Relaxed structures: Ge0.875Sn0.125/Si0.625Ge0.375 on Ge0.9Sn0.1(110)

Each layer is strained to the substrate's lattice, and an alloy is one quasirandom cell.

Bulk Si0.625Ge0.375, strained in its (110) plane (12 Ge and 20 Si atoms), relaxed in r2SCAN+rVV10:
32
Lattice="8.1162 0 0 0 11.478 0 0 0 7.6685" pbc="T T T"
Ge 6.095 10.102 0.942
Si 0.005 0.044 0.969
Si 4.055 0.017 0.988
Si 2.021 4.325 0.962
Si 6.093 4.349 0.997
Si 4.059 5.693 0.986
Si 8.113 5.72 0.968
Ge 2.023 10.093 0.998
Si 0.027 7.173 2.848
Si 4.029 7.166 2.849
Si 4.067 1.484 2.852
Si 8.109 1.492 2.851
Si 2.025 2.856 2.865
Si 6.091 2.861 2.859
Si 2.025 8.543 2.857
Ge 6.09 8.562 2.883
Ge 8.093 0.013 4.783
Si 2.02 4.271 4.79
Si 6.094 4.292 4.755
Ge 0.002 5.709 4.783
Ge 4.054 5.678 4.764
Ge 2.022 10.027 4.755
Si 6.097 10.032 4.808
Ge 4.084 11.459 4.764
Si 0.026 1.468 6.735
Ge 4.03 1.47 6.735
Si 2.001 2.88 6.721
Ge 6.115 2.887 6.726
Ge 4.091 7.17 6.736
Si 8.086 7.167 6.736
Ge 2.001 8.569 6.728
Si 6.116 8.598 6.703

A superlattice of the two layers (80 Ge, 40 Si and 8 Sn atoms), relaxed in r2SCAN:
128
Lattice="8.1162 0 0 0 11.478 0 0 0 31.6927" pbc="T T T"
Ge 8.104 0.004 1.019
Ge 2.013 4.316 0.956
Ge 6.096 4.318 1.027
Ge 4.07 5.725 1.05
Ge 8.096 5.766 0.988
Ge 2.013 10.032 1.038
Ge 6.099 10.021 0.957
Ge 4.066 11.433 1.028
Ge 2.031 2.794 2.881
Ge 4.081 1.453 2.979
Ge 8.087 1.456 3.018
Ge 6.076 2.902 3.031
Ge 4.089 7.182 3.048
Ge 8.076 7.182 2.998
Ge 2.023 8.536 2.986
Ge 6.084 8.662 2.997
Ge 6.067 10.186 4.949
Sn 2.044 4.24 5.03
Ge 8.037 5.709 4.951
Ge 8.054 0.122 5.083
Ge 4.117 0.163 5.058
Ge 6.058 4.289 5.086
Ge 4.119 5.801 5.096
Sn 2.049 10.072 5.088
Sn 0.055 7.092 7.136
Sn 6.014 8.739 7.109
Ge 8.084 1.445 7.177
Ge 4.086 1.451 7.177
Ge 2.025 2.813 7.221
Ge 6.086 2.908 7.168
Ge 4.023 7.107 7.181
Ge 2.125 8.612 7.232
Ge 0 0.014 9.206
Ge 4.063 0.031 9.218
Ge 2.042 4.264 9.219
Ge 6.073 4.285 9.212
Ge 4.064 5.707 9.21
Ge 2.047 10.06 9.204
Ge 8.111 5.635 9.275
Ge 6.079 10.143 9.266
Ge 2.029 8.547 11.145
Ge 4.069 1.461 11.204
Ge 8.103 1.461 11.207
Ge 2.042 2.792 11.155
Ge 6.069 2.881 11.221
Ge 4.087 7.187 11.202
Ge 8.084 7.18 11.187
Ge 6.085 8.657 11.199
Ge 8.032 5.741 13.167
Ge 6.075 10.157 13.167
Ge 4.124 0.138 13.257
Ge 8.053 0.115 13.27
Sn 2.039 4.271 13.271
Ge 6.066 4.298 13.261
Ge 4.127 5.814 13.262
Sn 2.046 10.053 13.272
Sn 6.012 8.744 15.347
Ge 8.083 1.446 15.365
Ge 4.093 1.452 15.367
Ge 6.089 2.941 15.362
Sn 0.048 7.073 15.385
Ge 4.031 7.079 15.377
Ge 2.127 8.596 15.422
Ge 2.028 2.828 15.457
Si 0.015 0.044 17.347
Si 4.05 5.658 17.342
Si 4.053 0.075 17.37
Si 2.046 4.265 17.414
Si 6.075 4.307 17.37
Ge 2.054 10.106 17.361
Si 0.013 5.57 17.455
Ge 6.078 10.225 17.463
Si 0.01 1.493 19.224
Si 6.084 2.832 19.233
Si 0.033 7.151 19.224
Si 4.03 7.157 19.194
Si 2.029 8.532 19.21
Si 4.054 1.492 19.254
Si 2.038 2.838 19.304
Ge 6.092 8.541 19.27
Si 6.1 4.287 21.116
Ge 4.057 5.674 21.123
Ge 2.019 10.006 21.122
Ge 4.088 11.428 21.133
Ge 8.092 11.472 21.148
Si 2.018 4.279 21.189
Ge 0.002 5.714 21.175
Si 6.102 10.004 21.199
Si 0.027 1.456 23.101
Ge 4.03 1.456 23.1
Si 2.001 2.871 23.1
Ge 6.116 2.878 23.088
Ge 4.094 7.16 23.106
Si 8.083 7.158 23.128
Ge 2 8.555 23.103
Si 6.118 8.586 23.097
Si 0.005 0.036 25.009
Si 4.055 0.009 25.029
Si 2.021 4.312 25.005
Si 6.093 4.337 25.033
Si 4.058 5.679 25.025
Si 8.114 5.705 25.014
Ge 2.023 10.082 25.04
Ge 6.094 10.094 24.995
Si 4.066 1.481 26.889
Si 8.108 1.487 26.888
Si 2.025 2.846 26.897
Si 6.09 2.854 26.897
Si 0.026 7.158 26.889
Si 4.029 7.151 26.892
Si 2.024 8.528 26.899
Ge 6.09 8.549 26.93
Ge 8.093 0.002 28.818
Si 2.018 4.258 28.812
Si 6.093 4.28 28.798
Ge 0.002 5.69 28.817
Ge 4.051 5.662 28.811
Ge 2.021 10.026 28.789
Si 6.095 10.033 28.845
Ge 4.081 11.45 28.796
Ge 6.113 2.841 30.746
Si 1.997 2.852 30.718
Si 8.084 7.185 30.732
Si 6.116 8.58 30.719
Si 0.027 1.456 30.766
Ge 4.023 1.457 30.766
Ge 4.086 7.189 30.761
Ge 1.995 8.567 30.759
